Relaxed structures from a DFT study of the reaction Br* + H* → HBr(g) (recombinative desorption) at two neighbouring atoms of a step's edge (Ge-Br and Ge-H) on otherwise H-covered Si(001)-2×1 with unrebonded SB steps

They can include metastable forms and reference structures, such as a clean host or a free molecule. Learned potentials proposed many of the starting structures, and made any amorphous part.

A slab (BrGe2H99Si202), relaxed in r2SCAN+rVV10 with the first 128 atoms held:
304
Lattice="15.3748 0 0 0 30.7495 0 0 0 22.5" pbc="T T F"
H 1.922 0.789 6
H 5.766 0.789 6
H 9.609 0.789 6
H 13.453 0.789 6
H 1.922 3.055 6
H 5.766 3.055 6
H 9.609 3.055 6
H 13.453 3.055 6
H 1.922 4.633 6
H 5.766 4.633 6
H 9.609 4.633 6
H 13.453 4.633 6
H 1.922 6.899 6
H 5.766 6.899 6
H 9.609 6.899 6
H 13.453 6.899 6
H 1.922 8.476 6
H 5.766 8.476 6
H 9.609 8.476 6
H 13.453 8.476 6
H 1.922 10.742 6
H 5.766 10.742 6
H 9.609 10.742 6
H 13.453 10.742 6
H 1.922 12.32 6
H 5.766 12.32 6
H 9.609 12.32 6
H 13.453 12.32 6
H 1.922 14.586 6
H 5.766 14.586 6
H 9.609 14.586 6
H 13.453 14.586 6
H 1.922 16.164 6
H 5.766 16.164 6
H 9.609 16.164 6
H 13.453 16.164 6
H 1.922 18.43 6
H 5.766 18.43 6
H 9.609 18.43 6
H 13.453 18.43 6
H 1.922 20.007 6
H 5.766 20.007 6
H 9.609 20.007 6
H 13.453 20.007 6
H 1.922 22.273 6
H 5.766 22.273 6
H 9.609 22.273 6
H 13.453 22.273 6
H 1.922 23.851 6
H 5.766 23.851 6
H 9.609 23.851 6
H 13.453 23.851 6
H 1.922 26.117 6
H 5.766 26.117 6
H 9.609 26.117 6
H 13.453 26.117 6
H 1.922 27.695 6
H 5.766 27.695 6
H 9.609 27.695 6
H 13.453 27.695 6
H 1.922 29.961 6
H 5.766 29.961 6
H 9.609 29.961 6
H 13.453 29.961 6
Si 1.922 1.922 6.968
Si 5.766 1.922 6.968
Si 9.609 1.922 6.968
Si 13.453 1.922 6.968
Si 1.922 5.766 6.968
Si 5.766 5.766 6.968
Si 9.609 5.766 6.968
Si 13.453 5.766 6.968
Si 1.922 9.609 6.968
Si 5.766 9.609 6.968
Si 9.609 9.609 6.968
Si 13.453 9.609 6.968
Si 1.922 13.453 6.968
Si 5.766 13.453 6.968
Si 9.609 13.453 6.968
Si 13.453 13.453 6.968
Si 1.922 17.297 6.968
Si 5.766 17.297 6.968
Si 9.609 17.297 6.968
Si 13.453 17.297 6.968
Si 1.922 21.14 6.968
Si 5.766 21.14 6.968
Si 9.609 21.14 6.968
Si 13.453 21.14 6.968
Si 1.922 24.984 6.968
Si 5.766 24.984 6.968
Si 9.609 24.984 6.968
Si 13.453 24.984 6.968
Si 1.922 28.828 6.968
Si 5.766 28.828 6.968
Si 9.609 28.828 6.968
Si 13.453 28.828 6.968
Si 0 1.922 8.327
Si 3.844 1.922 8.327
Si 7.687 1.922 8.327
Si 11.531 1.922 8.327
Si 0 5.766 8.327
Si 3.844 5.766 8.327
Si 7.687 5.766 8.327
Si 11.531 5.766 8.327
Si 0 9.609 8.327
Si 3.844 9.609 8.327
Si 7.687 9.609 8.327
Si 11.531 9.609 8.327
Si 0 13.453 8.327
Si 3.844 13.453 8.327
Si 7.687 13.453 8.327
Si 11.531 13.453 8.327
Si 0 17.297 8.327
Si 3.844 17.297 8.327
Si 7.687 17.297 8.327
Si 11.531 17.297 8.327
Si 0 21.14 8.327
Si 3.844 21.14 8.327
Si 7.687 21.14 8.327
Si 11.531 21.14 8.327
Si 0 24.984 8.327
Si 3.844 24.984 8.327
Si 7.687 24.984 8.327
Si 11.531 24.984 8.327
Si 0 28.828 8.327
Si 3.844 28.828 8.327
Si 7.687 28.828 8.327
Si 11.531 28.828 8.327
Si 0 0.002 9.624
Si 3.843 0.001 9.624
Si 7.688 0.001 9.624
Si 11.531 0.001 9.624
Si 0 7.686 9.625
Si 3.844 7.686 9.625
Si 7.687 7.685 9.627
Si 11.53 7.686 9.625
Si 0.001 3.843 9.744
Si 3.838 3.84 9.739
Si 7.688 3.841 9.742
Si 11.535 3.84 9.739
Si 3.863 11.51 9.72
Si 7.67 11.513 9.72
Si 11.542 11.511 9.724
Si 15.357 11.512 9.716
Si 3.859 15.374 9.683
Si 7.668 15.371 9.689
Si 11.553 15.373 9.688
Si 15.354 15.373 9.686
Si 3.877 19.22 9.681
Si 7.655 19.219 9.683
Si 11.567 19.22 9.681
Si 15.342 19.219 9.682
Si 3.864 23.066 9.685
Si 7.667 23.066 9.685
Si 11.553 23.067 9.684
Si 15.356 23.066 9.685
Si 3.86 26.924 9.713
Si 7.67 26.924 9.713
Si 11.549 26.924 9.713
Si 15.359 26.924 9.713
Si 1.922 0.02 10.932
Si 5.765 0.003 10.932
Si 9.609 0.017 10.931
Si 13.453 0.006 10.932
Si 1.922 7.665 10.932
Si 5.764 7.676 10.935
Si 9.61 7.661 10.935
Si 13.452 7.68 10.933
Si 1.921 15.328 10.996
Si 9.611 15.331 11
Si 1.922 19.22 10.954
Si 9.613 19.225 10.952
Si 1.923 23.11 10.994
Si 9.611 23.115 10.989
Si 9.61 26.997 11.048
Si 5.758 3.829 11.137
Si 9.617 3.829 11.14
Si 13.454 3.842 11.149
Si 1.922 11.439 11.056
Si 9.6 11.423 11.072
Si 13.452 11.515 11.145
Si 5.76 15.395 11.096
Si 13.454 15.389 11.103
Si 5.765 19.226 11.123
Si 13.454 19.223 11.125
Si 5.765 23.057 11.098
Si 13.455 23.056 11.098
Si 5.765 26.921 11.138
Si 13.454 26.922 11.138
Si 1.922 26.995 11.051
Si 1.921 3.841 11.152
Si 5.77 11.498 11.154
Si 1.919 13.381 12.334
Si 9.626 13.376 12.331
Si 1.923 17.288 12.269
Si 9.616 17.298 12.27
Si 1.923 21.152 12.268
Si 9.612 21.162 12.265
Si 1.923 25.056 12.334
Si 9.611 25.06 12.328
Si 1.922 1.83 12.416
Si 5.764 1.821 12.408
Si 9.611 1.827 12.414
Si 13.453 1.825 12.411
Si 5.753 5.838 12.391
Si 9.62 5.833 12.396
Si 1.921 5.853 12.414
Si 13.453 5.859 12.409
Si 1.924 9.482 12.404
Si 5.775 9.481 12.435
Si 9.598 9.464 12.428
Si 13.45 9.497 12.413
Si 1.922 28.949 12.399
Si 5.765 28.933 12.408
Si 9.609 28.948 12.4
Si 13.453 28.935 12.407
Si 5.71 13.481 12.479
Si 13.472 13.482 12.494
Si 5.762 17.306 12.523
Si 13.456 17.301 12.523
Si 13.456 21.149 12.52
Si 5.765 21.151 12.521
Si 5.766 24.961 12.494
Si 13.456 24.96 12.493
Si -0.001 1.21 13.629
Si 3.844 1.209 13.628
Si 7.687 1.211 13.626
Si 11.532 1.209 13.628
Si 7.685 6.406 13.593
Si -0.001 6.473 13.628
Si 3.846 6.464 13.626
Si 11.53 6.464 13.626
Si 7.686 8.799 13.64
Si 0 8.885 13.626
Si 3.842 8.876 13.633
Si 11.531 8.876 13.634
Si 0.001 29.548 13.624
Si 3.843 29.547 13.624
Si 7.688 29.549 13.623
Si 11.531 29.547 13.624
Ge 7.734 13.644 13.75
Si 0.077 13.483 13.772
Si 3.752 13.478 13.784
Ge 11.474 13.486 13.822
Si 0.112 17.302 13.763
Si 3.732 17.301 13.765
Si 11.426 17.323 13.766
Si 7.799 17.377 13.752
Si 0.112 21.144 13.761
Si 3.734 21.143 13.762
Si 7.8 21.184 13.756
Si 11.423 21.162 13.758
Si 0.072 24.96 13.768
Si 3.774 24.96 13.768
Si 7.76 24.984 13.763
Si 11.463 24.972 13.763
H 0.092 12.266 14.644
H 3.744 12.257 14.646
H 0.089 26.178 14.638
H 3.756 26.177 14.639
H 7.777 26.215 14.615
H 11.446 26.194 14.627
H 11.461 12.233 14.714
H 3.848 1.737 15.024
H 7.684 1.74 15.022
H 11.533 1.738 15.024
H 15.372 1.738 15.025
H 3.85 5.927 15.019
H 7.683 5.87 14.987
H 11.531 5.927 15.019
H 15.371 5.943 15.023
H 0.008 9.413 15.021
H 3.829 9.4 15.03
H 11.529 9.4 15.031
Si 0.714 15.393 14.999
Si 3.124 15.394 15.004
Si 10.818 15.446 15.04
Si 8.419 15.528 15.037
Si 0.719 19.223 14.98
Si 3.126 19.223 14.981
Si 10.816 19.248 14.979
Si 8.411 19.28 14.978
Si 0.717 23.054 14.996
Si 3.128 23.054 14.996
Si 8.407 23.087 14.996
Si 10.817 23.071 14.995
H 0.008 29.017 15.019
H 3.835 29.016 15.019
H 7.696 29.02 15.019
H 11.524 29.017 15.019
H 7.692 9.173 15.076
Br 7.748 11.941 15.379
H 0.174 15.41 16.39
H 3.662 15.411 16.396
H 7.832 15.477 16.405
H 11.357 15.474 16.43
H 0.181 19.223 16.373
H 3.663 19.223 16.374
H 11.353 19.244 16.372
H 7.866 19.255 16.368
H 0.18 23.034 16.389
H 3.665 23.034 16.389
H 11.355 23.047 16.387
H 7.867 23.053 16.387

A slab (Ge2H98Si202), relaxed in r2SCAN+rVV10 with the first 128 atoms held:
302
Lattice="15.3748 0 0 0 30.7495 0 0 0 22.5" pbc="T T F"
H 1.922 0.789 6
H 5.766 0.789 6
H 9.609 0.789 6
H 13.453 0.789 6
H 1.922 3.055 6
H 5.766 3.055 6
H 9.609 3.055 6
H 13.453 3.055 6
H 1.922 4.633 6
H 5.766 4.633 6
H 9.609 4.633 6
H 13.453 4.633 6
H 1.922 6.899 6
H 5.766 6.899 6
H 9.609 6.899 6
H 13.453 6.899 6
H 1.922 8.476 6
H 5.766 8.476 6
H 9.609 8.476 6
H 13.453 8.476 6
H 1.922 10.742 6
H 5.766 10.742 6
H 9.609 10.742 6
H 13.453 10.742 6
H 1.922 12.32 6
H 5.766 12.32 6
H 9.609 12.32 6
H 13.453 12.32 6
H 1.922 14.586 6
H 5.766 14.586 6
H 9.609 14.586 6
H 13.453 14.586 6
H 1.922 16.164 6
H 5.766 16.164 6
H 9.609 16.164 6
H 13.453 16.164 6
H 1.922 18.43 6
H 5.766 18.43 6
H 9.609 18.43 6
H 13.453 18.43 6
H 1.922 20.007 6
H 5.766 20.007 6
H 9.609 20.007 6
H 13.453 20.007 6
H 1.922 22.273 6
H 5.766 22.273 6
H 9.609 22.273 6
H 13.453 22.273 6
H 1.922 23.851 6
H 5.766 23.851 6
H 9.609 23.851 6
H 13.453 23.851 6
H 1.922 26.117 6
H 5.766 26.117 6
H 9.609 26.117 6
H 13.453 26.117 6
H 1.922 27.695 6
H 5.766 27.695 6
H 9.609 27.695 6
H 13.453 27.695 6
H 1.922 29.961 6
H 5.766 29.961 6
H 9.609 29.961 6
H 13.453 29.961 6
Si 1.922 1.922 6.968
Si 5.766 1.922 6.968
Si 9.609 1.922 6.968
Si 13.453 1.922 6.968
Si 1.922 5.766 6.968
Si 5.766 5.766 6.968
Si 9.609 5.766 6.968
Si 13.453 5.766 6.968
Si 1.922 9.609 6.968
Si 5.766 9.609 6.968
Si 9.609 9.609 6.968
Si 13.453 9.609 6.968
Si 1.922 13.453 6.968
Si 5.766 13.453 6.968
Si 9.609 13.453 6.968
Si 13.453 13.453 6.968
Si 1.922 17.297 6.968
Si 5.766 17.297 6.968
Si 9.609 17.297 6.968
Si 13.453 17.297 6.968
Si 1.922 21.14 6.968
Si 5.766 21.14 6.968
Si 9.609 21.14 6.968
Si 13.453 21.14 6.968
Si 1.922 24.984 6.968
Si 5.766 24.984 6.968
Si 9.609 24.984 6.968
Si 13.453 24.984 6.968
Si 1.922 28.828 6.968
Si 5.766 28.828 6.968
Si 9.609 28.828 6.968
Si 13.453 28.828 6.968
Si 0 1.922 8.327
Si 3.844 1.922 8.327
Si 7.687 1.922 8.327
Si 11.531 1.922 8.327
Si 0 5.766 8.327
Si 3.844 5.766 8.327
Si 7.687 5.766 8.327
Si 11.531 5.766 8.327
Si 0 9.609 8.327
Si 3.844 9.609 8.327
Si 7.687 9.609 8.327
Si 11.531 9.609 8.327
Si 0 13.453 8.327
Si 3.844 13.453 8.327
Si 7.687 13.453 8.327
Si 11.531 13.453 8.327
Si 0 17.297 8.327
Si 3.844 17.297 8.327
Si 7.687 17.297 8.327
Si 11.531 17.297 8.327
Si 0 21.14 8.327
Si 3.844 21.14 8.327
Si 7.687 21.14 8.327
Si 11.531 21.14 8.327
Si 0 24.984 8.327
Si 3.844 24.984 8.327
Si 7.687 24.984 8.327
Si 11.531 24.984 8.327
Si 0 28.828 8.327
Si 3.844 28.828 8.327
Si 7.687 28.828 8.327
Si 11.531 28.828 8.327
Si 0 0.002 9.624
Si 3.844 0.002 9.625
Si 7.688 0.002 9.625
Si 11.531 0.002 9.624
Si 3.841 7.686 9.624
Si 7.69 7.686 9.625
Si 11.534 7.686 9.624
Si 15.372 7.686 9.624
Si 0 3.844 9.745
Si 3.843 3.844 9.747
Si 7.689 3.844 9.746
Si 11.53 3.844 9.746
Si 3.847 11.512 9.708
Si 7.679 11.518 9.71
Si 11.561 11.51 9.714
Si 15.346 11.515 9.717
Si 3.846 15.37 9.683
Si 7.677 15.366 9.69
Si 11.563 15.367 9.697
Si 15.341 15.372 9.687
Si 3.875 19.219 9.682
Si 7.656 19.217 9.684
Si 11.571 19.219 9.68
Si 15.34 19.219 9.681
Si 3.864 23.066 9.687
Si 7.668 23.065 9.687
Si 11.553 23.066 9.686
Si 15.355 23.066 9.686
Si 3.861 26.924 9.714
Si 7.671 26.924 9.715
Si 11.549 26.924 9.714
Si 15.358 26.924 9.714
Si 1.922 0.022 10.932
Si 5.766 0.007 10.932
Si 9.609 0.022 10.932
Si 13.453 0.008 10.933
Si 1.919 7.667 10.932
Si 5.765 7.677 10.928
Si 9.613 7.669 10.931
Si 13.453 7.689 10.937
Si 9.617 11.449 11.042
Si 1.91 15.329 10.995
Si 9.607 15.326 11.018
Si 1.92 19.219 10.953
Si 9.616 19.223 10.95
Si 1.922 23.11 10.994
Si 9.611 23.112 10.994
Si 1.914 11.444 11.051
Si 5.761 11.491 11.112
Si 5.766 15.411 11.084
Si 13.454 15.361 11.124
Si 5.765 19.223 11.123
Si 13.455 19.217 11.126
Si 5.766 23.052 11.099
Si 13.454 23.053 11.1
Si 5.766 26.92 11.14
Si 13.453 26.921 11.14
Si 1.922 26.995 11.052
Si 9.61 26.996 11.052
Si 1.921 3.845 11.154
Si 5.767 3.845 11.153
Si 9.609 3.847 11.155
Si 13.453 3.847 11.152
Si 13.454 11.548 11.16
Si 1.9 13.383 12.333
Si 1.916 17.288 12.268
Si 9.631 17.294 12.271
Si 1.922 21.151 12.267
Si 9.614 21.153 12.268
Si 1.922 25.056 12.334
Si 9.611 25.057 12.333
Si 1.922 1.832 12.416
Si 5.766 1.826 12.412
Si 9.609 1.833 12.416
Si 13.453 1.827 12.411
Si 1.919 5.858 12.417
Si 5.767 5.865 12.414
Si 9.613 5.861 12.417
Si 13.452 5.866 12.411
Si 1.917 9.489 12.399
Si 5.762 9.496 12.404
Si 9.623 9.495 12.392
Si 13.45 9.516 12.406
Si 9.811 13.337 12.386
Si 5.766 28.936 12.408
Si 13.453 28.936 12.407
Si 1.922 28.95 12.399
Si 9.61 28.951 12.399
Si 5.683 13.453 12.45
Si 5.76 17.302 12.529
Si 13.448 17.292 12.517
Si 5.766 21.145 12.524
Si 13.454 21.143 12.519
Si 5.766 24.957 12.496
Si 13.454 24.958 12.495
Si 13.371 13.485 12.556
Ge 7.794 13.799 13.473
Si -0.001 1.211 13.628
Si 3.844 1.211 13.628
Si 7.687 1.21 13.629
Si 11.532 1.211 13.628
Si 3.843 6.478 13.628
Si 7.69 6.491 13.627
Si 11.534 6.485 13.63
Si 15.372 6.482 13.629
Si 3.838 8.89 13.622
Si 7.696 8.906 13.612
Si 11.535 8.899 13.63
Si 15.369 8.894 13.624
Si 0 29.549 13.624
Si 3.843 29.549 13.624
Si 7.688 29.548 13.624
Si 11.531 29.549 13.624
Si 7.807 17.342 13.741
Si 0.038 13.479 13.751
Si 3.737 13.489 13.783
Si 0.104 17.298 13.76
Si 3.725 17.3 13.764
Si 11.43 17.271 13.777
Si 0.111 21.14 13.76
Si 3.732 21.141 13.762
Si 11.424 21.138 13.763
Si 7.801 21.151 13.757
Si 0.072 24.959 13.768
Si 3.773 24.958 13.768
Si 7.76 24.963 13.767
Si 11.462 24.96 13.768
Ge 11.502 13.109 14.096
H 0.092 12.272 14.637
H 3.754 12.261 14.637
H 0.089 26.176 14.639
H 3.757 26.176 14.639
H 7.776 26.181 14.636
H 11.445 26.177 14.638
H 3.847 1.738 15.025
H 7.684 1.738 15.026
H 11.535 1.739 15.025
H 15.372 1.739 15.025
H 11.534 5.946 15.023
H 3.847 5.953 15.026
H 7.685 5.975 15.028
H 15.372 5.952 15.025
H 0.01 9.421 15.019
H 3.839 9.423 15.016
H 7.695 9.446 15.005
H 11.518 9.422 15.026
Si 10.889 15.315 14.975
Si 0.698 15.38 14.987
Si 3.109 15.399 15.006
Si 8.491 15.464 15.012
Si 0.715 19.218 14.978
Si 3.122 19.223 14.981
Si 8.422 19.243 14.988
Si 10.829 19.209 14.975
Si 0.716 23.051 14.995
Si 3.127 23.052 14.996
Si 8.408 23.058 14.996
Si 10.819 23.051 14.995
H 0.008 29.019 15.019
H 3.836 29.019 15.019
H 7.695 29.018 15.019
H 11.523 29.019 15.019
H 7.788 15.374 16.324
H 0.169 15.407 16.382
H 3.654 15.408 16.395
H 11.321 15.491 16.397
H 0.181 19.222 16.372
H 3.662 19.22 16.373
H 7.872 19.228 16.375
H 11.355 19.225 16.373
H 0.18 23.032 16.388
H 3.664 23.032 16.389
H 7.869 23.033 16.388
H 11.353 23.034 16.388

A slab (Ge2H98Si202), relaxed in r2SCAN+rVV10 with the first 128 atoms held:
302
Lattice="15.3748 0 0 0 30.7495 0 0 0 22.5" pbc="T T F"
H 1.922 0.789 6
H 5.766 0.789 6
H 9.609 0.789 6
H 13.453 0.789 6
H 1.922 3.055 6
H 5.766 3.055 6
H 9.609 3.055 6
H 13.453 3.055 6
H 1.922 4.633 6
H 5.766 4.633 6
H 9.609 4.633 6
H 13.453 4.633 6
H 1.922 6.899 6
H 5.766 6.899 6
H 9.609 6.899 6
H 13.453 6.899 6
H 1.922 8.476 6
H 5.766 8.476 6
H 9.609 8.476 6
H 13.453 8.476 6
H 1.922 10.742 6
H 5.766 10.742 6
H 9.609 10.742 6
H 13.453 10.742 6
H 1.922 12.32 6
H 5.766 12.32 6
H 9.609 12.32 6
H 13.453 12.32 6
H 1.922 14.586 6
H 5.766 14.586 6
H 9.609 14.586 6
H 13.453 14.586 6
H 1.922 16.164 6
H 5.766 16.164 6
H 9.609 16.164 6
H 13.453 16.164 6
H 1.922 18.43 6
H 5.766 18.43 6
H 9.609 18.43 6
H 13.453 18.43 6
H 1.922 20.007 6
H 5.766 20.007 6
H 9.609 20.007 6
H 13.453 20.007 6
H 1.922 22.273 6
H 5.766 22.273 6
H 9.609 22.273 6
H 13.453 22.273 6
H 1.922 23.851 6
H 5.766 23.851 6
H 9.609 23.851 6
H 13.453 23.851 6
H 1.922 26.117 6
H 5.766 26.117 6
H 9.609 26.117 6
H 13.453 26.117 6
H 1.922 27.695 6
H 5.766 27.695 6
H 9.609 27.695 6
H 13.453 27.695 6
H 1.922 29.961 6
H 5.766 29.961 6
H 9.609 29.961 6
H 13.453 29.961 6
Si 1.922 1.922 6.968
Si 5.766 1.922 6.968
Si 9.609 1.922 6.968
Si 13.453 1.922 6.968
Si 1.922 5.766 6.968
Si 5.766 5.766 6.968
Si 9.609 5.766 6.968
Si 13.453 5.766 6.968
Si 1.922 9.609 6.968
Si 5.766 9.609 6.968
Si 9.609 9.609 6.968
Si 13.453 9.609 6.968
Si 1.922 13.453 6.968
Si 5.766 13.453 6.968
Si 9.609 13.453 6.968
Si 13.453 13.453 6.968
Si 1.922 17.297 6.968
Si 5.766 17.297 6.968
Si 9.609 17.297 6.968
Si 13.453 17.297 6.968
Si 1.922 21.14 6.968
Si 5.766 21.14 6.968
Si 9.609 21.14 6.968
Si 13.453 21.14 6.968
Si 1.922 24.984 6.968
Si 5.766 24.984 6.968
Si 9.609 24.984 6.968
Si 13.453 24.984 6.968
Si 1.922 28.828 6.968
Si 5.766 28.828 6.968
Si 9.609 28.828 6.968
Si 13.453 28.828 6.968
Si 0 1.922 8.327
Si 3.844 1.922 8.327
Si 7.687 1.922 8.327
Si 11.531 1.922 8.327
Si 0 5.766 8.327
Si 3.844 5.766 8.327
Si 7.687 5.766 8.327
Si 11.531 5.766 8.327
Si 0 9.609 8.327
Si 3.844 9.609 8.327
Si 7.687 9.609 8.327
Si 11.531 9.609 8.327
Si 0 13.453 8.327
Si 3.844 13.453 8.327
Si 7.687 13.453 8.327
Si 11.531 13.453 8.327
Si 0 17.297 8.327
Si 3.844 17.297 8.327
Si 7.687 17.297 8.327
Si 11.531 17.297 8.327
Si 0 21.14 8.327
Si 3.844 21.14 8.327
Si 7.687 21.14 8.327
Si 11.531 21.14 8.327
Si 0 24.984 8.327
Si 3.844 24.984 8.327
Si 7.687 24.984 8.327
Si 11.531 24.984 8.327
Si 0 28.828 8.327
Si 3.844 28.828 8.327
Si 7.687 28.828 8.327
Si 11.531 28.828 8.327
Si 0 0.002 9.625
Si 3.844 0.002 9.624
Si 7.687 0.002 9.624
Si 11.531 0.002 9.625
Si 0.003 7.686 9.624
Si 3.846 7.686 9.624
Si 7.685 7.686 9.624
Si 11.528 7.686 9.625
Si 0 3.844 9.747
Si 3.843 3.844 9.745
Si 7.688 3.844 9.746
Si 11.53 3.844 9.746
Si 3.872 11.515 9.717
Si 7.658 11.51 9.714
Si 11.54 11.518 9.71
Si 15.372 11.512 9.708
Si 3.877 15.372 9.687
Si 7.656 15.367 9.697
Si 11.541 15.366 9.69
Si 15.372 15.37 9.683
Si 3.879 19.219 9.681
Si 7.648 19.219 9.68
Si 11.562 19.217 9.684
Si 15.343 19.219 9.682
Si 3.863 23.066 9.686
Si 7.666 23.066 9.686
Si 11.55 23.065 9.687
Si 15.355 23.066 9.687
Si 3.861 26.924 9.714
Si 7.67 26.924 9.714
Si 11.548 26.924 9.715
Si 15.358 26.924 9.714
Si 1.922 0.022 10.932
Si 5.765 0.008 10.933
Si 9.609 0.022 10.932
Si 13.453 0.007 10.932
Si 1.924 7.667 10.932
Si 5.766 7.689 10.937
Si 9.606 7.669 10.931
Si 13.453 7.677 10.928
Si 9.602 11.449 11.042
Si 1.934 15.329 10.995
Si 9.612 15.326 11.018
Si 1.924 19.219 10.953
Si 9.603 19.223 10.95
Si 1.922 23.11 10.994
Si 9.607 23.112 10.994
Si 1.93 11.444 11.051
Si 13.458 11.491 11.112
Si 5.765 15.361 11.124
Si 13.453 15.411 11.084
Si 5.763 19.217 11.126
Si 13.454 19.223 11.123
Si 5.764 23.053 11.1
Si 13.452 23.052 11.099
Si 5.765 26.921 11.14
Si 13.453 26.92 11.14
Si 1.922 26.995 11.052
Si 9.609 26.996 11.052
Si 1.922 3.845 11.154
Si 5.765 3.847 11.152
Si 9.61 3.847 11.155
Si 13.452 3.845 11.153
Si 5.764 11.548 11.16
Si 1.944 13.383 12.333
Si 1.927 17.288 12.268
Si 9.587 17.295 12.271
Si 1.922 21.151 12.267
Si 9.604 21.153 12.268
Si 1.921 25.056 12.334
Si 9.607 25.057 12.333
Si 1.922 1.832 12.416
Si 5.766 1.827 12.411
Si 9.609 1.833 12.416
Si 13.453 1.826 12.412
Si 1.924 5.858 12.417
Si 5.767 5.866 12.411
Si 9.605 5.861 12.417
Si 13.452 5.865 12.414
Si 1.927 9.489 12.399
Si 5.769 9.516 12.406
Si 9.595 9.495 12.392
Si 13.457 9.496 12.404
Si 9.407 13.337 12.386
Si 5.765 28.936 12.407
Si 13.453 28.936 12.408
Si 1.922 28.95 12.399
Si 9.609 28.951 12.399
Si 13.535 13.453 12.45
Si 5.771 17.292 12.517
Si 13.458 17.302 12.529
Si 5.765 21.143 12.519
Si 13.453 21.145 12.524
Si 5.764 24.958 12.495
Si 13.453 24.957 12.496
Si 5.847 13.486 12.556
Ge 11.424 13.799 13.473
Si -0.001 1.211 13.628
Si 3.845 1.211 13.628
Si 7.686 1.211 13.628
Si 11.531 1.21 13.629
Si 0.001 6.478 13.628
Si 3.847 6.482 13.629
Si 7.685 6.485 13.63
Si 11.529 6.491 13.626
Si 0.005 8.89 13.622
Si 3.85 8.894 13.623
Si 7.683 8.899 13.63
Si 11.523 8.906 13.612
Si 0.001 29.549 13.624
Si 3.843 29.549 13.624
Si 7.688 29.549 13.624
Si 11.53 29.548 13.624
Si 11.411 17.342 13.741
Si 0.107 13.489 13.783
Si 3.805 13.479 13.75
Si 0.119 17.3 13.764
Si 3.74 17.298 13.76
Si 7.789 17.271 13.777
Si 0.112 21.141 13.762
Si 3.733 21.14 13.76
Si 7.794 21.138 13.763
Si 11.417 21.151 13.757
Si 0.071 24.958 13.768
Si 3.772 24.959 13.768
Si 7.756 24.96 13.768
Si 11.459 24.963 13.767
Ge 7.717 13.108 14.096
H 0.09 12.261 14.637
H 3.752 12.272 14.636
H 0.087 26.176 14.639
H 3.755 26.176 14.639
H 7.773 26.177 14.638
H 11.443 26.181 14.636
H 3.847 1.739 15.025
H 7.684 1.739 15.025
H 11.534 1.738 15.026
H 15.372 1.738 15.025
H 7.684 5.946 15.023
H 3.847 5.952 15.025
H 11.533 5.975 15.028
H 15.371 5.953 15.026
H 0.004 9.423 15.016
H 3.833 9.421 15.019
H 7.7 9.422 15.026
H 11.524 9.446 15.005
Si 8.33 15.315 14.975
Si 0.734 15.399 15.006
Si 3.146 15.38 14.987
Si 10.728 15.464 15.012
Si 0.722 19.223 14.981
Si 3.129 19.218 14.978
Si 8.389 19.209 14.975
Si 10.796 19.243 14.988
Si 0.717 23.052 14.996
Si 3.128 23.051 14.995
Si 8.399 23.051 14.995
Si 10.81 23.058 14.996
H 0.008 29.019 15.019
H 3.836 29.019 15.019
H 7.695 29.019 15.019
H 11.523 29.018 15.019
H 11.431 15.373 16.324
H 0.189 15.408 16.395
H 3.674 15.407 16.382
H 7.898 15.491 16.397
H 0.182 19.22 16.373
H 3.663 19.222 16.372
H 7.863 19.225 16.373
H 11.347 19.228 16.376
H 0.18 23.032 16.389
H 3.664 23.032 16.388
H 7.865 23.034 16.388
H 11.349 23.033 16.388
